Relaxed structures from a DFT study of atomic O adsorbed on Mo(110) precovered with 1.7 PhEt per nm²

They can include metastable forms and reference structures, such as a clean host or a free molecule. Learned potentials proposed many of the starting structures, and made any amorphous part.

A slab (C24H30Mo100O), relaxed in rev-vdW-DF2 with the first 50 atoms held:
155
Lattice="13.6343 0 0 -4.5448 12.8545 0 0 0 25" pbc="T T F"
Mo 0 0 6
Mo 2.727 0 6
Mo 5.454 0 6
Mo 8.181 0 6
Mo 10.907 0 6
Mo -0.909 2.571 6
Mo 1.818 2.571 6
Mo 4.545 2.571 6
Mo 7.272 2.571 6
Mo 9.998 2.571 6
Mo -1.818 5.142 6
Mo 0.909 5.142 6
Mo 3.636 5.142 6
Mo 6.363 5.142 6
Mo 9.089 5.142 6
Mo -2.727 7.713 6
Mo 0 7.713 6
Mo 2.727 7.713 6
Mo 5.454 7.713 6
Mo 8.181 7.713 6
Mo -3.636 10.284 6
Mo -0.909 10.284 6
Mo 1.818 10.284 6
Mo 4.545 10.284 6
Mo 7.272 10.284 6
Mo 0.909 1.286 8.226
Mo 3.636 1.286 8.226
Mo 6.363 1.286 8.226
Mo 9.089 1.286 8.226
Mo 11.816 1.286 8.226
Mo 0 3.856 8.226
Mo 2.727 3.856 8.226
Mo 5.454 3.856 8.226
Mo 8.181 3.856 8.226
Mo 10.907 3.856 8.226
Mo -0.909 6.427 8.226
Mo 1.818 6.427 8.226
Mo 4.545 6.427 8.226
Mo 7.272 6.427 8.226
Mo 9.999 6.427 8.226
Mo -1.818 8.998 8.226
Mo 0.909 8.998 8.226
Mo 3.636 8.998 8.226
Mo 6.363 8.998 8.226
Mo 9.089 8.998 8.226
Mo -2.727 11.569 8.226
Mo 0 11.569 8.226
Mo 2.727 11.569 8.226
Mo 5.454 11.569 8.226
Mo 8.181 11.569 8.226
Mo -0.904 2.562 10.44
Mo 7.293 2.574 10.448
Mo 0.922 5.132 10.424
Mo 6.363 5.128 10.443
Mo 8.19 7.71 10.444
Mo -3.621 10.29 10.447
Mo -0.913 10.272 10.434
Mo 4.537 10.292 10.445
Mo 0.911 12.844 10.433
Mo 6.368 12.839 10.437
Mo 2.719 0 10.474
Mo 8.181 0.016 10.455
Mo 13.622 0 10.461
Mo 1.81 2.583 10.452
Mo 4.564 2.556 10.463
Mo 10.016 2.557 10.471
Mo -1.816 5.145 10.48
Mo 3.633 5.134 10.471
Mo 9.071 5.14 10.454
Mo -2.731 7.724 10.456
Mo 0.012 7.7 10.473
Mo 2.735 7.709 10.473
Mo 5.468 7.713 10.473
Mo 1.808 10.28 10.476
Mo 7.292 10.274 10.47
Mo 3.628 1.315 12.581
Mo 9.123 1.252 12.586
Mo 5.474 3.846 12.588
Mo 8.194 3.831 12.575
Mo 2.754 3.857 12.587
Mo 10.889 3.872 12.583
Mo -0.885 6.42 12.563
Mo 4.632 6.354 12.581
Mo -1.807 8.982 12.588
Mo 0.863 9.02 12.612
Mo 6.301 9.029 12.606
Mo -2.723 11.545 12.566
Mo 5.478 11.547 12.57
Mo 8.196 11.557 12.583
Mo 0.946 1.252 12.746
Mo 6.364 1.261 12.694
Mo 11.842 1.29 12.697
Mo 0.037 3.849 12.684
Mo 1.848 6.419 12.663
Mo 7.306 6.438 12.699
Mo 3.659 8.947 12.662
Mo 9.097 8.979 12.684
Mo 0.015 11.546 12.682
Mo 2.788 11.565 12.708
Mo 10.035 6.395 12.76
O 2.213 8.068 13.835
C 4.82 0.527 14.576
C 12.081 3.106 14.578
C 7.497 8.205 14.579
C 7.259 0.267 14.796
H 3.95 1.176 14.839
H 11.193 3.735 14.829
H 6.612 8.842 14.829
C 13.06 0.854 14.901
C 6.12 1.159 14.861
C 0.757 1.431 14.94
C 11.896 1.684 14.881
C 0.884 2.877 14.858
C -0.258 3.755 14.861
C 8.491 5.973 14.871
C 9.82 6.559 14.947
C 7.295 6.777 14.877
C 9.945 8.004 14.878
C 8.784 8.843 14.864
C 1.23 11.117 14.906
C 2.567 11.673 14.908
C 0.077 11.957 14.87
H 8.222 0.678 15.135
H 1.84 3.304 15.195
H 8.399 4.936 15.221
H -0.89 5.791 15.2
H -2.74 8.436 15.219
H 8.408 12.676 15.25
H 5.194 6.864 15.326
H 8.816 9.828 15.334
H 1.117 10.086 15.257
H -0.854 11.616 15.327
H 1.555 0.862 15.424
H 10.973 1.339 15.351
H 5.408 3.114 15.374
H 10.608 5.993 15.449
H 3.369 11.1 15.38
H 7.153 2.882 15.602
H 5.935 5.279 15.593
H 0.805 5.47 15.58
C 6.171 2.392 15.733
C -0.209 5.04 15.659
C 6.105 6.361 15.713
C -0.587 4.838 17.133
C 5.928 2.084 17.217
H 12.027 4.437 17.231
C 6.285 6.704 17.199
H 6.427 7.786 17.342
H 4.94 1.621 17.366
H 6.687 1.387 17.602
H 0.1 4.127 17.616
H 7.167 6.192 17.614
H -0.54 5.789 17.685
H 5.967 3.004 17.821
H 5.404 6.397 17.782

A slab (C24H30Mo100O), relaxed in rev-vdW-DF2 with the first 50 atoms held:
155
Lattice="13.6343 0 0 -4.5448 12.8545 0 0 0 25" pbc="T T F"
Mo 0 0 6
Mo 2.727 0 6
Mo 5.454 0 6
Mo 8.181 0 6
Mo 10.907 0 6
Mo -0.909 2.571 6
Mo 1.818 2.571 6
Mo 4.545 2.571 6
Mo 7.272 2.571 6
Mo 9.998 2.571 6
Mo -1.818 5.142 6
Mo 0.909 5.142 6
Mo 3.636 5.142 6
Mo 6.363 5.142 6
Mo 9.089 5.142 6
Mo -2.727 7.713 6
Mo 0 7.713 6
Mo 2.727 7.713 6
Mo 5.454 7.713 6
Mo 8.181 7.713 6
Mo -3.636 10.284 6
Mo -0.909 10.284 6
Mo 1.818 10.284 6
Mo 4.545 10.284 6
Mo 7.272 10.284 6
Mo 0.909 1.286 8.226
Mo 3.636 1.286 8.226
Mo 6.363 1.286 8.226
Mo 9.089 1.286 8.226
Mo 11.816 1.286 8.226
Mo 0 3.856 8.226
Mo 2.727 3.856 8.226
Mo 5.454 3.856 8.226
Mo 8.181 3.856 8.226
Mo 10.907 3.856 8.226
Mo -0.909 6.427 8.226
Mo 1.818 6.427 8.226
Mo 4.545 6.427 8.226
Mo 7.272 6.427 8.226
Mo 9.999 6.427 8.226
Mo -1.818 8.998 8.226
Mo 0.909 8.998 8.226
Mo 3.636 8.998 8.226
Mo 6.363 8.998 8.226
Mo 9.089 8.998 8.226
Mo -2.727 11.569 8.226
Mo 0 11.569 8.226
Mo 2.727 11.569 8.226
Mo 5.454 11.569 8.226
Mo 8.181 11.569 8.226
Mo 2.742 0.004 10.444
Mo 10.007 2.567 10.434
Mo 6.369 5.146 10.446
Mo 8.185 7.693 10.445
Mo -3.63 10.283 10.434
Mo -0.922 10.306 10.444
Mo 4.547 10.284 10.445
Mo 3.642 12.843 10.43
Mo 10.897 0.014 10.454
Mo 1.812 2.557 10.452
Mo 4.519 2.576 10.455
Mo 7.271 2.571 10.471
Mo 12.726 2.561 10.457
Mo -1.804 5.14 10.45
Mo 0.929 5.127 10.454
Mo 3.641 5.146 10.462
Mo 9.106 5.133 10.46
Mo -0.003 7.724 10.472
Mo 2.745 7.705 10.49
Mo 5.461 7.726 10.456
Mo 10.894 7.715 10.462
Mo 1.829 10.27 10.453
Mo 7.272 10.283 10.477
Mo -4.531 12.849 10.466
Mo 0.917 12.84 10.465
Mo 0.907 1.29 12.574
Mo 3.65 1.275 12.584
Mo 6.344 1.299 12.567
Mo 11.83 1.277 12.595
Mo 10.927 3.844 12.584
Mo -0.009 3.855 12.589
Mo 8.227 3.854 12.579
Mo -0.891 6.367 12.575
Mo 7.318 6.401 12.574
Mo 10.036 6.41 12.6
Mo 3.653 8.939 12.643
Mo 6.351 8.965 12.572
Mo 0.868 9.052 12.591
Mo 0.011 11.558 12.579
Mo 8.155 11.581 12.585
Mo 9.112 1.258 12.682
Mo 2.712 3.883 12.713
Mo 4.647 6.338 12.666
Mo 1.79 6.424 12.699
Mo -1.782 8.98 12.737
Mo 9.116 8.986 12.688
Mo 5.477 11.508 12.746
Mo -2.714 11.554 12.679
Mo 2.766 11.582 12.671
Mo 5.505 3.816 12.753
O 2.162 8.157 13.833
C 7.523 0.53 14.574
C 9.26 10.688 14.582
C 2.815 5.38 14.688
C 9.961 0.307 14.846
H 6.634 1.156 14.822
C 3.939 3.197 14.765
C 10.319 8.479 14.847
H 8.367 11.306 14.839
C 8.815 1.179 14.861
C 5.244 3.838 14.93
C 2.707 3.941 14.905
C 5.29 5.287 14.925
C 4.099 6.07 14.861
C -2.003 9.1 14.933
C 9.101 9.252 14.866
C -1.92 10.547 14.895
C 3.959 11.138 14.91
C -3.098 11.356 14.863
C 5.288 11.714 14.943
C 2.793 11.96 14.867
H 3.894 2.13 15.05
H 1.924 5.944 15.022
H 10.915 0.734 15.185
H 8.18 3.216 15.198
H 10.253 7.434 15.181
H 6.971 9.146 15.208
H -0.986 11.002 15.243
H 6.209 5.758 15.287
H 4.095 7.078 15.282
H 3.852 10.105 15.258
H 1.865 11.61 15.325
H -3.095 12.34 15.338
H 0.616 3.86 15.4
H -1.187 8.539 15.395
H 6.08 11.156 15.446
H 1.449 2.301 15.48
H 6.031 3.295 15.458
H 9.872 2.898 15.577
H 7.859 7.661 15.57
C 8.86 2.464 15.656
C 1.563 3.376 15.714
C 7.911 8.761 15.66
C 8.481 2.26 17.13
C 7.974 9.17 17.138
H 7.46 1.857 17.227
C 1.772 3.57 17.222
H 8.002 10.265 17.246
H 1.858 4.638 17.472
H 9.168 1.548 17.612
H 2.693 3.07 17.558
H 8.88 8.764 17.615
H 8.525 3.21 17.683
H 7.098 8.795 17.689
H 0.928 3.153 17.792

A slab (C24H30Mo100O), relaxed in rev-vdW-DF2 with the first 50 atoms held:
155
Lattice="13.6343 0 0 -4.5448 12.8545 0 0 0 25" pbc="T T F"
Mo 0 0 6
Mo 2.727 0 6
Mo 5.454 0 6
Mo 8.181 0 6
Mo 10.907 0 6
Mo -0.909 2.571 6
Mo 1.818 2.571 6
Mo 4.545 2.571 6
Mo 7.272 2.571 6
Mo 9.998 2.571 6
Mo -1.818 5.142 6
Mo 0.909 5.142 6
Mo 3.636 5.142 6
Mo 6.363 5.142 6
Mo 9.089 5.142 6
Mo -2.727 7.713 6
Mo 0 7.713 6
Mo 2.727 7.713 6
Mo 5.454 7.713 6
Mo 8.181 7.713 6
Mo -3.636 10.284 6
Mo -0.909 10.284 6
Mo 1.818 10.284 6
Mo 4.545 10.284 6
Mo 7.272 10.284 6
Mo 0.909 1.286 8.226
Mo 3.636 1.286 8.226
Mo 6.363 1.286 8.226
Mo 9.089 1.286 8.226
Mo 11.816 1.286 8.226
Mo 0 3.856 8.226
Mo 2.727 3.856 8.226
Mo 5.454 3.856 8.226
Mo 8.181 3.856 8.226
Mo 10.907 3.856 8.226
Mo -0.909 6.427 8.226
Mo 1.818 6.427 8.226
Mo 4.545 6.427 8.226
Mo 7.272 6.427 8.226
Mo 9.999 6.427 8.226
Mo -1.818 8.998 8.226
Mo 0.909 8.998 8.226
Mo 3.636 8.998 8.226
Mo 6.363 8.998 8.226
Mo 9.089 8.998 8.226
Mo -2.727 11.569 8.226
Mo 0 11.569 8.226
Mo 2.727 11.569 8.226
Mo 5.454 11.569 8.226
Mo 8.181 11.569 8.226
Mo 1.826 2.561 10.437
Mo 10.02 2.573 10.449
Mo 3.638 5.141 10.449
Mo 9.088 5.128 10.445
Mo 11.798 5.139 10.447
Mo -2.713 7.713 10.438
Mo -0.9 10.295 10.433
Mo 4.538 10.28 10.442
Mo 3.645 12.845 10.43
Mo 9.093 12.841 10.444
Mo 2.716 0 10.457
Mo 5.45 0.001 10.473
Mo 10.907 0.015 10.461
Mo -0.895 2.552 10.47
Mo 4.532 2.583 10.452
Mo 7.288 2.562 10.46
Mo 0.911 5.135 10.464
Mo 6.37 5.133 10.452
Mo 0.002 7.716 10.476
Mo 2.731 7.703 10.483
Mo 5.46 7.716 10.461
Mo 8.2 7.708 10.461
Mo -3.619 10.28 10.468
Mo 1.831 10.268 10.458
Mo 7.256 10.3 10.459
Mo 6.354 1.32 12.587
Mo 11.835 1.252 12.594
Mo 5.481 3.829 12.596
Mo 10.92 3.836 12.578
Mo -0.006 3.881 12.573
Mo 8.194 3.864 12.575
Mo 4.652 6.357 12.578
Mo 7.292 6.414 12.598
Mo 0.87 9.046 12.602
Mo 6.373 8.953 12.594
Mo 9.045 9.017 12.599
Mo -2.701 11.56 12.584
Mo 0.007 11.553 12.564
Mo 8.205 11.552 12.576
Mo 0.932 1.286 12.686
Mo 9.104 1.266 12.669
Mo 2.743 3.846 12.7
Mo -0.882 6.37 12.722
Mo 1.877 6.432 12.655
Mo 10.011 6.444 12.696
Mo -1.81 8.985 12.683
Mo 3.671 8.953 12.656
Mo 5.469 11.516 12.739
Mo 2.772 11.576 12.669
Mo 3.668 1.245 12.756
O 2.208 8.091 13.827
C 7.54 0.501 14.612
C 1.182 3.121 14.593
C 10.179 8.134 14.588
C 10.002 0.287 14.784
C 3.619 2.859 14.847
H 0.302 3.756 14.848
C 11.218 5.914 14.799
C 2.136 0.852 14.889
H 6.662 1.135 14.87
C 8.835 1.128 14.852
C 3.474 1.413 14.94
C 0.98 1.695 14.869
C 2.483 3.75 14.879
C -1.094 6.523 14.919
C 10.004 6.699 14.865
C -1 7.968 14.905
C -2.171 8.784 14.872
H 9.287 8.753 14.852
C 4.022 11.115 14.85
C 5.37 11.679 14.915
C 2.835 11.924 14.858
H 10.952 0.73 15.122
H 11.143 4.866 15.13
H 4.579 3.273 15.186
H 3.927 10.079 15.201
H -2.528 12.673 15.236
H 0.056 1.358 15.344
H 8.892 2.109 15.327
H 1.834 5.754 15.344
H -0.062 8.411 15.254
H -2.152 9.776 15.327
H 1.929 11.543 15.336
H 4.262 0.838 15.434
H -0.308 5.962 15.43
H 7.911 6.708 15.357
H 6.386 9.893 15.55
H 7.414 11.324 15.484
H 8.715 5.148 15.594
H 3.553 5.458 15.609
C 2.553 5.003 15.725
C 8.848 6.238 15.723
C 6.403 10.976 15.775
C 2.266 4.725 17.207
C 9.047 6.578 17.206
H 1.258 4.302 17.343
C 6.177 11.209 17.275
H 9.143 7.665 17.351
H 6.219 12.282 17.519
H 2.989 4.004 17.616
H 9.961 6.105 17.598
H 5.191 10.833 17.587
H 2.329 5.649 17.8
H 8.195 6.228 17.807
H 6.943 10.693 17.874

A slab (C24H30Mo100O), relaxed in rev-vdW-DF2 with the first 50 atoms held:
155
Lattice="13.6343 0 0 -4.5448 12.8545 0 0 0 25" pbc="T T F"
Mo 0 0 6
Mo 2.727 0 6
Mo 5.454 0 6
Mo 8.181 0 6
Mo 10.907 0 6
Mo -0.909 2.571 6
Mo 1.818 2.571 6
Mo 4.545 2.571 6
Mo 7.272 2.571 6
Mo 9.998 2.571 6
Mo -1.818 5.142 6
Mo 0.909 5.142 6
Mo 3.636 5.142 6
Mo 6.363 5.142 6
Mo 9.089 5.142 6
Mo -2.727 7.713 6
Mo 0 7.713 6
Mo 2.727 7.713 6
Mo 5.454 7.713 6
Mo 8.181 7.713 6
Mo -3.636 10.284 6
Mo -0.909 10.284 6
Mo 1.818 10.284 6
Mo 4.545 10.284 6
Mo 7.272 10.284 6
Mo 0.909 1.286 8.226
Mo 3.636 1.286 8.226
Mo 6.363 1.286 8.226
Mo 9.089 1.286 8.226
Mo 11.816 1.286 8.226
Mo 0 3.856 8.226
Mo 2.727 3.856 8.226
Mo 5.454 3.856 8.226
Mo 8.181 3.856 8.226
Mo 10.907 3.856 8.226
Mo -0.909 6.427 8.226
Mo 1.818 6.427 8.226
Mo 4.545 6.427 8.226
Mo 7.272 6.427 8.226
Mo 9.999 6.427 8.226
Mo -1.818 8.998 8.226
Mo 0.909 8.998 8.226
Mo 3.636 8.998 8.226
Mo 6.363 8.998 8.226
Mo 9.089 8.998 8.226
Mo -2.727 11.569 8.226
Mo 0 11.569 8.226
Mo 2.727 11.569 8.226
Mo 5.454 11.569 8.226
Mo 8.181 11.569 8.226
Mo 5.46 -0.001 10.434
Mo 7.286 2.574 10.441
Mo 12.72 2.572 10.422
Mo 0.918 5.142 10.441
Mo 6.36 5.127 10.445
Mo 2.739 7.714 10.439
Mo 8.19 7.712 10.442
Mo -3.617 10.285 10.44
Mo -0.906 10.263 10.448
Mo 4.519 10.298 10.444
Mo 0.004 0.001 10.47
Mo 8.173 0.007 10.469
Mo 1.793 2.577 10.457
Mo 4.54 2.58 10.473
Mo 10.011 2.569 10.472
Mo 9.071 5.143 10.455
Mo 11.811 5.147 10.478
Mo 3.63 5.156 10.459
Mo -2.731 7.729 10.454
Mo 0.021 7.706 10.473
Mo 5.467 7.703 10.47
Mo 1.801 10.284 10.465
Mo 7.275 10.277 10.473
Mo -1.803 12.842 10.459
Mo 6.366 12.849 10.475
Mo 0.932 1.274 12.577
Mo 3.606 1.285 12.577
Mo 9.018 1.337 12.578
Mo 10.911 3.814 12.578
Mo 5.471 3.868 12.566
Mo 8.182 3.864 12.598
Mo -0.931 6.435 12.579
Mo 4.554 6.419 12.583
Mo -1.797 8.989 12.573
Mo 0.946 8.991 12.593
Mo 3.651 8.992 12.57
Mo 6.299 9.029 12.585
Mo 8.261 11.538 12.606
Mo -2.733 11.564 12.587
Mo 6.362 1.275 12.69
Mo 11.796 1.276 12.654
Mo -0.003 3.83 12.685
Mo 2.765 3.84 12.745
Mo 1.823 6.4 12.701
Mo 7.283 6.443 12.699
Mo 9.089 8.982 12.687
Mo 0.01 11.57 12.688
Mo 2.779 11.553 12.74
Mo 5.48 11.574 12.671
Mo 10.033 6.402 12.751
O 6.895 12.485 13.835
C 4.726 0.425 14.578
C 0.14 5.52 14.589
C 7.488 8.173 14.571
H 3.827 1.033 14.838
C 1.179 3.298 14.83
C 8.51 5.938 14.802
H -0.75 6.142 14.844
H 6.595 8.795 14.826
C 1.224 11.06 14.816
C 7.176 0.266 14.909
C 6.004 1.084 14.874
C 2.499 3.906 14.936
C -0.031 4.083 14.865
C 2.589 5.353 14.918
C 1.42 6.173 14.88
C 9.832 6.546 14.93
C 7.3 6.739 14.858
C 9.931 7.993 14.894
C 8.767 8.823 14.872
C 2.542 11.675 14.935
C 0.007 11.843 14.857
H 1.098 2.251 15.159
H 11.479 4 15.23
H 8.427 4.9 15.159
H -2.76 8.432 15.239
H 1.149 10.017 15.158
H 8.112 0.714 15.26
H 3.517 5.795 15.284
H 8.787 9.809 15.341
H -2.097 11.831 15.318
H 6.017 2.067 15.35
H 3.297 3.344 15.428
H 10.613 5.986 15.448
H 1.435 7.155 15.359
H 3.342 11.11 15.417
H 5.264 6.878 15.475
H 12.344 2.501 15.574
H 5.958 5.247 15.623
H -1.266 10.288 15.596
C -1.216 3.599 15.669
C -1.157 11.382 15.707
C 6.173 6.322 15.774
C -1.128 3.996 17.15
C -0.989 11.75 17.187
H -1.084 5.09 17.265
C 6.484 6.6 17.251
H -0.91 12.841 17.315
H 6.678 7.671 17.415
H -0.223 3.574 17.612
H 7.375 6.042 17.576
H -0.074 11.297 17.601
H 11.632 3.63 17.709
H -1.846 11.399 17.781
H 5.642 6.304 17.895

A slab (C24H30Mo100), relaxed in rev-vdW-DF2 with the first 50 atoms held:
154
Lattice="13.6343 0 0 -4.5448 12.8545 0 0 0 25" pbc="T T F"
Mo 0 0 6
Mo 2.727 0 6
Mo 5.454 0 6
Mo 8.181 0 6
Mo 10.907 0 6
Mo -0.909 2.571 6
Mo 1.818 2.571 6
Mo 4.545 2.571 6
Mo 7.272 2.571 6
Mo 9.998 2.571 6
Mo -1.818 5.142 6
Mo 0.909 5.142 6
Mo 3.636 5.142 6
Mo 6.363 5.142 6
Mo 9.089 5.142 6
Mo -2.727 7.713 6
Mo 0 7.713 6
Mo 2.727 7.713 6
Mo 5.454 7.713 6
Mo 8.181 7.713 6
Mo -3.636 10.284 6
Mo -0.909 10.284 6
Mo 1.818 10.284 6
Mo 4.545 10.284 6
Mo 7.272 10.284 6
Mo 0.909 1.286 8.226
Mo 3.636 1.286 8.226
Mo 6.363 1.286 8.226
Mo 9.089 1.286 8.226
Mo 11.816 1.286 8.226
Mo 0 3.856 8.226
Mo 2.727 3.856 8.226
Mo 5.454 3.856 8.226
Mo 8.181 3.856 8.226
Mo 10.907 3.856 8.226
Mo -0.909 6.427 8.226
Mo 1.818 6.427 8.226
Mo 4.545 6.427 8.226
Mo 7.272 6.427 8.226
Mo 9.999 6.427 8.226
Mo -1.818 8.998 8.226
Mo 0.909 8.998 8.226
Mo 3.636 8.998 8.226
Mo 6.363 8.998 8.226
Mo 9.089 8.998 8.226
Mo -2.727 11.569 8.226
Mo 0 11.569 8.226
Mo 2.727 11.569 8.226
Mo 5.454 11.569 8.226
Mo 8.181 11.569 8.226
Mo -0.906 2.562 10.436
Mo 1.806 2.587 10.45
Mo 7.291 2.576 10.449
Mo 0.914 5.139 10.435
Mo 8.188 7.71 10.444
Mo -3.62 10.29 10.448
Mo -0.905 10.266 10.448
Mo 0.914 12.846 10.434
Mo 6.366 12.841 10.438
Mo 2.721 0.001 10.475
Mo 8.177 0.016 10.461
Mo 13.623 0 10.459
Mo 4.562 2.562 10.463
Mo 10.01 2.555 10.469
Mo 3.64 5.136 10.462
Mo 6.357 5.13 10.451
Mo 9.069 5.142 10.454
Mo 11.813 5.144 10.478
Mo -2.731 7.725 10.461
Mo 0.009 7.706 10.466
Mo 2.734 7.708 10.451
Mo 5.467 7.708 10.464
Mo 1.805 10.285 10.461
Mo 4.528 10.299 10.455
Mo 7.289 10.276 10.469
Mo 3.622 1.314 12.579
Mo 9.109 1.257 12.591
Mo 8.19 3.843 12.577
Mo 2.746 3.852 12.587
Mo 5.453 3.866 12.581
Mo 10.885 3.874 12.58
Mo -0.872 6.428 12.579
Mo 1.827 6.417 12.586
Mo 4.537 6.431 12.597
Mo -1.799 8.988 12.584
Mo 0.943 8.981 12.59
Mo 3.655 8.96 12.596
Mo 6.314 9.034 12.602
Mo -2.719 11.543 12.565
Mo 5.476 11.562 12.571
Mo 8.204 11.563 12.584
Mo 0.943 1.255 12.748
Mo 6.367 1.27 12.685
Mo 11.836 1.284 12.687
Mo 0.014 3.829 12.696
Mo 7.281 6.439 12.691
Mo 9.094 8.98 12.688
Mo 2.763 11.542 12.742
Mo 0.028 11.552 12.686
Mo 10.035 6.398 12.754
C 4.801 0.519 14.575
C 12.075 3.095 14.587
C 7.492 8.206 14.581
C 7.244 0.306 14.818
H 3.919 1.153 14.833
H 11.19 3.725 14.842
C 8.478 5.964 14.837
H 6.611 8.845 14.838
C 13.044 0.833 14.884
C 6.09 1.176 14.857
C 0.745 1.403 14.939
C 11.883 1.669 14.87
C 0.877 2.849 14.856
C -0.262 3.733 14.872
C 9.811 6.544 14.94
C 7.282 6.774 14.863
C 9.938 7.988 14.893
C 8.783 8.831 14.873
C 1.251 11.13 14.909
C 2.577 11.712 14.934
C 0.08 11.948 14.87
H 8.197 0.737 15.16
H 1.835 3.271 15.193
H 8.38 4.925 15.184
H -0.89 5.763 15.242
H -2.745 8.415 15.234
H 8.386 12.653 15.23
H 10.96 1.325 15.342
H 5.348 3.135 15.315
H 8.823 9.821 15.332
H 1.154 10.095 15.255
H -0.843 11.593 15.335
H 1.535 0.831 15.434
H 10.59 5.972 15.448
H 5.197 6.883 15.363
H 3.386 11.15 15.403
H 7.091 2.925 15.579
H 5.919 5.285 15.589
H 0.806 5.441 15.601
C 6.112 2.428 15.702
C -0.206 5.008 15.685
C 6.108 6.362 15.723
C 5.844 2.151 17.188
C -0.57 4.785 17.16
C 6.331 6.678 17.208
H 4.857 1.686 17.331
H 12.044 4.383 17.261
H 6.494 7.755 17.364
H 6.601 1.466 17.601
H 0.12 4.065 17.626
H 7.214 6.145 17.594
H -0.517 5.727 17.725
H 5.87 3.083 17.773
H 5.459 6.376 17.809
